Relaxed point defects in NbMoSiNi3 (P63mc)

Each is one defect in a periodic cell, named by the atoms that it adds and removes. Nearby atoms may have rearranged, and its site needn't be the most stable one. Unless it was free, the lattice is the bulk crystal's, which may come from another functional.

One Nb vacancy (Mo16Nb15Ni48Si16, net moment 31.6 μB), relaxed in r2SCAN:
95
Lattice="4.7819 8.2825 0 4.7819 -8.2825 0 0 0 -15.1268" pbc="T T T"
Nb 4.776 -2.738 -14.607
Nb 2.41 1.369 -14.614
Nb 7.151 1.37 -14.614
Nb 4.778 5.521 -14.624
Ni 4.781 -6.872 -13.214
Ni 5.95 -4.855 -13.21
Ni 3.619 -4.849 -13.206
Ni 2.392 -2.743 -13.237
Ni 7.161 -2.744 -13.227
Ni 1.212 -0.702 -13.23
Ni 3.565 -0.703 -13.214
Ni 5.994 -0.704 -13.209
Ni 8.347 -0.701 -13.229
Ni 4.784 1.408 -13.212
Ni 3.604 3.443 -13.228
Ni 5.967 3.445 -13.217
Mo 2.332 1.413 -11.781
Mo 7.24 1.423 -11.768
Mo 4.773 5.518 -11.794
Mo 4.786 -2.842 -11.746
Si 4.78 0.006 -11.356
Si 9.561 -0.002 -11.358
Si 2.423 -4.122 -11.329
Si 7.163 -4.148 -11.347
Ni 4.777 -5.545 -10.861
Nb 2.394 -1.387 -10.842
Nb 7.17 -1.383 -10.834
Nb 4.797 2.782 -10.844
Ni 5.824 -3.514 -9.48
Ni 4.723 -1.434 -9.467
Ni 1.2 0.715 -9.479
Ni 3.566 0.708 -9.461
Ni 6.004 0.72 -9.465
Ni 8.373 0.734 -9.471
Ni 2.346 2.748 -9.472
Ni 7.269 2.793 -9.473
Ni 3.587 4.843 -9.463
Ni 5.995 4.867 -9.47
Ni 4.78 6.883 -9.464
Mo 4.792 -5.521 -8.118
Mo 7.155 -1.381 -8.07
Mo 4.795 2.774 -8.056
Mo 2.383 -1.348 -8.039
Si 2.41 -4.099 -7.618
Si 7.174 -4.124 -7.588
Si 4.778 0.006 -7.586
Si 9.554 -0.013 -7.579
Nb 4.782 -2.757 -7.091
Nb 2.367 1.396 -7.074
Nb 7.176 1.397 -7.082
Nb 4.778 5.519 -7.079
Ni 4.776 -6.87 -5.695
Ni 3.606 -4.836 -5.699
Ni 5.953 -4.838 -5.694
Ni 2.391 -2.729 -5.678
Ni 7.165 -2.733 -5.681
Ni 1.21 -0.694 -5.672
Ni 3.564 -0.688 -5.675
Ni 5.991 -0.697 -5.683
Ni 8.342 -0.695 -5.684
Ni 4.783 1.411 -5.685
Ni 3.605 3.445 -5.685
Ni 5.964 3.45 -5.699
Mo 4.771 -2.758 -4.26
Mo 7.166 1.382 -4.252
Mo 4.776 5.524 -4.259
Mo 2.392 1.386 -4.248
Si 2.39 -4.142 -3.803
Si 7.166 -4.14 -3.802
Si 4.782 0.007 -3.798
Si 9.556 0.01 -3.801
Nb 4.781 -5.517 -3.29
Nb 2.388 -1.376 -3.286
Nb 7.172 -1.379 -3.282
Nb 4.781 2.769 -3.287
Ni 3.603 -3.438 -1.884
Ni 5.956 -3.438 -1.885
Ni 4.78 -1.401 -1.888
Ni 1.211 0.705 -1.886
Ni 3.564 0.704 -1.887
Ni 5.995 0.705 -1.887
Ni 8.347 0.704 -1.885
Ni 2.388 2.742 -1.885
Ni 7.172 2.742 -1.886
Ni 3.603 4.844 -1.887
Ni 5.958 4.846 -1.887
Ni 4.78 6.883 -1.889
Mo 4.782 -5.52 -0.456
Mo 2.392 -1.376 -0.456
Mo 7.168 -1.379 -0.458
Mo 4.782 2.762 -0.455
Si 4.779 -8.273 -0.001
Si 2.398 -4.15 0
Si 7.162 -4.147 -0.001
Si 4.782 0.001 -0.004

One Mo vacancy (Mo15Nb16Ni48Si16, net moment 32 μB), relaxed in r2SCAN:
95
Lattice="4.7819 8.2825 0 4.7819 -8.2825 0 0 0 -15.1268" pbc="T T T"
Nb 4.774 -2.756 -14.625
Nb 2.39 1.389 -14.629
Nb 7.167 1.385 -14.628
Nb 4.776 5.527 -14.622
Ni 4.776 -6.868 -13.222
Ni 3.603 -4.836 -13.227
Ni 5.953 -4.837 -13.226
Ni 2.389 -2.729 -13.24
Ni 7.165 -2.732 -13.234
Ni 1.211 -0.693 -13.237
Ni 3.563 -0.689 -13.237
Ni 5.99 -0.696 -13.231
Ni 8.341 -0.693 -13.232
Ni 4.782 1.412 -13.23
Ni 3.604 3.446 -13.233
Ni 5.963 3.45 -13.218
Mo 4.776 -2.762 -11.782
Mo 2.364 1.394 -11.791
Mo 7.178 1.396 -11.788
Mo 4.775 5.525 -11.805
Si 7.176 -4.132 -11.36
Si 4.78 0.011 -11.356
Si 9.557 0.002 -11.363
Si 2.415 -4.105 -11.336
Nb 4.783 -5.511 -10.788
Nb 2.384 -1.359 -10.835
Nb 7.166 -1.375 -10.811
Nb 4.796 2.776 -10.823
Ni 5.875 -3.477 -9.451
Ni 4.72 -1.435 -9.461
Ni 3.567 0.706 -9.456
Ni 5.998 0.715 -9.451
Ni 3.6 4.849 -9.459
Ni 5.994 4.874 -9.464
Ni 4.783 6.885 -9.458
Ni 1.204 0.713 -9.438
Ni 8.362 0.725 -9.445
Ni 2.369 2.752 -9.446
Ni 7.235 2.792 -9.448
Ni 4.798 -5.542 -8.001
Mo 2.395 -1.379 -8.03
Mo 7.165 -1.378 -8.039
Mo 4.788 2.778 -8.028
Si 2.367 -4.1 -7.608
Si 4.783 0.004 -7.587
Si 2.411 4.157 -7.591
Si 4.774 8.246 -7.579
Nb 4.789 -2.815 -7.128
Nb 2.343 1.404 -7.093
Nb 7.224 1.423 -7.105
Nb 4.771 5.521 -7.073
Ni 4.779 -6.874 -5.695
Ni 3.613 -4.842 -5.712
Ni 5.951 -4.85 -5.702
Ni 2.394 -2.737 -5.675
Ni 7.157 -2.739 -5.683
Ni 1.213 -0.697 -5.677
Ni 3.566 -0.699 -5.698
Ni 5.991 -0.701 -5.703
Ni 8.342 -0.697 -5.678
Ni 4.781 1.407 -5.702
Ni 3.602 3.441 -5.681
Ni 5.963 3.444 -5.688
Mo 4.772 -2.735 -4.274
Mo 2.411 1.37 -4.256
Mo 7.146 1.371 -4.258
Mo 4.776 5.524 -4.249
Si 4.776 -8.274 -3.81
Si 2.395 -4.146 -3.814
Si 7.164 -4.143 -3.813
Si 4.78 0.005 -3.807
Nb 4.779 -5.517 -3.296
Nb 2.389 -1.376 -3.293
Nb 7.166 -1.378 -3.291
Nb 4.78 2.765 -3.292
Ni 3.602 -3.436 -1.902
Ni 5.954 -3.435 -1.904
Ni 4.778 -1.399 -1.897
Ni 1.21 0.706 -1.902
Ni 3.563 0.706 -1.896
Ni 5.993 0.706 -1.896
Ni 8.346 0.706 -1.902
Ni 2.386 2.744 -1.902
Ni 7.171 2.744 -1.902
Ni 3.602 4.846 -1.897
Ni 5.956 4.848 -1.898
Ni 4.778 6.885 -1.896
Mo 4.781 -5.516 -0.467
Mo 2.389 -1.372 -0.465
Mo 7.17 -1.375 -0.467
Mo 4.781 2.769 -0.462
Si 4.776 -8.272 -0.014
Si 7.165 -4.137 -0.016
Si 4.78 0.007 -0.015
Si 7.169 4.143 -0.016

One Ni vacancy (Mo16Nb16Ni47Si16, net moment 35 μB), relaxed in r2SCAN:
95
Lattice="4.7819 8.2825 0 4.7819 -8.2825 0 0 0 -15.1268" pbc="T T T"
Si 4.782 -8.251 -15.118
Nb 4.782 -2.763 -14.616
Nb 2.395 1.383 -14.627
Nb 7.169 1.383 -14.627
Nb 4.782 5.538 -14.629
Ni 3.617 -4.921 -13.243
Ni 5.947 -4.921 -13.243
Ni 2.392 -2.742 -13.238
Ni 7.171 -2.742 -13.238
Ni 1.21 -0.656 -13.243
Ni 3.564 -0.697 -13.238
Ni 6 -0.697 -13.238
Ni 8.354 -0.656 -13.243
Ni 4.782 1.4 -13.241
Ni 3.602 3.437 -13.238
Ni 5.962 3.437 -13.238
Mo 4.782 -2.77 -11.827
Mo 2.403 1.388 -11.812
Mo 7.161 1.388 -11.812
Mo 4.782 5.536 -11.813
Si 4.782 -8.245 -11.398
Si 2.394 -4.144 -11.365
Si 7.17 -4.144 -11.365
Si 4.782 -0.01 -11.362
Nb 4.782 -5.51 -10.874
Nb 2.386 -1.385 -10.859
Nb 7.178 -1.385 -10.859
Nb 4.782 2.755 -10.854
Ni 3.606 -3.442 -9.46
Ni 5.957 -3.442 -9.46
Ni 4.782 -1.404 -9.462
Ni 1.214 0.704 -9.461
Ni 3.567 0.701 -9.459
Ni 5.997 0.701 -9.459
Ni 8.35 0.704 -9.461
Ni 2.394 2.741 -9.454
Ni 7.17 2.741 -9.454
Ni 3.606 4.846 -9.463
Ni 5.957 4.846 -9.463
Ni 4.782 6.89 -9.477
Mo 4.782 -5.531 -8.044
Mo 2.391 -1.382 -8.035
Mo 7.172 -1.382 -8.035
Mo 4.782 2.764 -8.029
Si 2.39 -4.138 -7.58
Si 4.782 -0.003 -7.581
Si 2.392 4.144 -7.58
Si 4.782 8.279 -7.581
Nb 4.782 -2.762 -7.07
Nb 2.391 1.382 -7.072
Nb 7.172 1.382 -7.072
Nb 4.782 5.524 -7.073
Ni 4.782 -6.879 -5.675
Ni 3.607 -4.842 -5.676
Ni 5.957 -4.842 -5.676
Ni 2.39 -2.738 -5.676
Ni 7.173 -2.738 -5.676
Ni 1.216 -0.7 -5.677
Ni 3.567 -0.701 -5.676
Ni 5.997 -0.701 -5.676
Ni 8.348 -0.7 -5.677
Ni 4.782 1.402 -5.677
Ni 3.606 3.44 -5.676
Ni 5.958 3.44 -5.676
Mo 4.782 -2.76 -4.246
Mo 2.393 1.383 -4.244
Mo 7.171 1.383 -4.244
Mo 4.782 5.525 -4.243
Si 2.391 -4.14 -3.799
Si 4.782 -0.001 -3.797
Si 2.391 4.142 -3.799
Si 4.782 8.279 -3.8
Nb 4.782 -5.527 -3.277
Nb 2.391 -1.382 -3.281
Nb 7.172 -1.382 -3.281
Nb 4.782 2.762 -3.284
Ni 3.606 -3.443 -1.892
Ni 5.958 -3.443 -1.892
Ni 4.782 -1.405 -1.891
Ni 1.214 0.702 -1.896
Ni 3.566 0.701 -1.89
Ni 5.998 0.701 -1.89
Ni 8.35 0.702 -1.896
Ni 2.394 2.74 -1.896
Ni 7.17 2.74 -1.896
Ni 3.606 4.846 -1.89
Ni 5.958 4.846 -1.89
Ni 4.782 6.888 -1.879
Mo 2.39 -1.387 -0.456
Mo 7.174 -1.387 -0.456
Mo 4.782 2.754 -0.458
Mo 4.782 -5.518 -0.446
Si 4.782 -0.005 -0.017
Si 2.392 4.139 -0.014
Si 7.172 4.139 -0.014

One Si vacancy (Mo16Nb16Ni48Si15, net moment 36.4 μB), relaxed in r2SCAN:
95
Lattice="4.7819 8.2825 0 4.7819 -8.2825 0 0 0 -15.1268" pbc="T T T"
Nb 4.782 -2.761 -14.619
Nb 2.377 1.373 -14.644
Nb 7.186 1.373 -14.644
Nb 4.782 5.537 -14.644
Ni 4.782 -6.909 -13.316
Ni 1.189 -0.687 -13.316
Ni 8.375 -0.687 -13.316
Ni 3.602 -4.854 -13.25
Ni 5.962 -4.854 -13.25
Ni 2.379 -2.736 -13.25
Ni 7.185 -2.736 -13.25
Ni 3.559 -0.692 -13.25
Ni 6.005 -0.692 -13.25
Ni 4.782 1.404 -13.243
Ni 3.607 3.439 -13.243
Ni 5.957 3.439 -13.243
Mo 4.782 -2.761 -11.823
Mo 2.396 1.383 -11.821
Mo 7.168 1.383 -11.821
Mo 4.782 5.516 -11.821
Si 2.393 -4.14 -11.364
Si 7.17 -4.14 -11.364
Si 0 0 -11.376
Si 4.782 -0.003 -11.364
Nb 4.782 -5.525 -10.882
Nb 2.388 -1.379 -10.882
Nb 7.176 -1.379 -10.882
Nb 4.782 2.761 -10.847
Ni 3.607 -3.439 -9.46
Ni 5.957 -3.439 -9.46
Ni 4.782 -1.404 -9.46
Ni 1.214 0.701 -9.464
Ni 3.565 0.699 -9.46
Ni 5.999 0.699 -9.46
Ni 8.35 0.701 -9.464
Ni 2.388 2.738 -9.46
Ni 7.176 2.738 -9.46
Ni 3.605 4.845 -9.46
Ni 5.959 4.845 -9.46
Ni 4.782 6.881 -9.464
Mo 4.782 -5.519 -8.033
Mo 2.393 -1.382 -8.033
Mo 7.171 -1.382 -8.033
Mo 4.782 2.761 -8.03
Si 0 0 -7.583
Si 4.782 0.001 -7.581
Si 2.392 4.141 -7.581
Si 7.172 4.141 -7.581
Nb 4.782 -2.761 -7.065
Nb 2.393 1.382 -7.061
Nb 7.171 1.382 -7.061
Nb 4.782 5.519 -7.061
Ni 4.782 -6.88 -5.674
Ni 3.605 -4.844 -5.674
Ni 5.958 -4.844 -5.674
Ni 2.39 -2.738 -5.674
Ni 7.174 -2.738 -5.674
Ni 1.214 -0.701 -5.674
Ni 3.567 -0.701 -5.674
Ni 5.997 -0.701 -5.674
Ni 8.349 -0.701 -5.674
Ni 4.782 1.403 -5.673
Ni 3.606 3.44 -5.673
Ni 5.958 3.44 -5.673
Mo 4.782 -2.761 -4.246
Mo 2.387 1.378 -4.215
Mo 7.177 1.378 -4.215
Mo 4.782 5.526 -4.215
Si 0 0 -3.794
Si 4.782 0.004 -3.796
Si 2.395 4.139 -3.796
Si 7.169 4.139 -3.796
Nb 4.782 -5.523 -3.289
Nb 2.389 -1.38 -3.289
Nb 7.174 -1.38 -3.289
Nb 4.782 2.761 -3.269
Ni 3.607 -3.439 -1.901
Ni 5.957 -3.439 -1.901
Ni 4.782 -1.404 -1.901
Ni 3.555 0.691 -1.882
Ni 6.009 0.691 -1.882
Ni 2.376 2.733 -1.882
Ni 7.188 2.733 -1.882
Ni 3.603 4.859 -1.882
Ni 5.961 4.859 -1.882
Ni 1.18 0.681 -1.811
Ni 8.384 0.681 -1.811
Ni 4.782 6.92 -1.811
Mo 4.782 -5.477 -0.462
Mo 2.43 -1.403 -0.462
Mo 7.134 -1.403 -0.462
Mo 4.782 2.761 -0.463
Si 4.782 0.012 -0.015
Si 2.401 4.135 -0.015
Si 7.162 4.135 -0.015
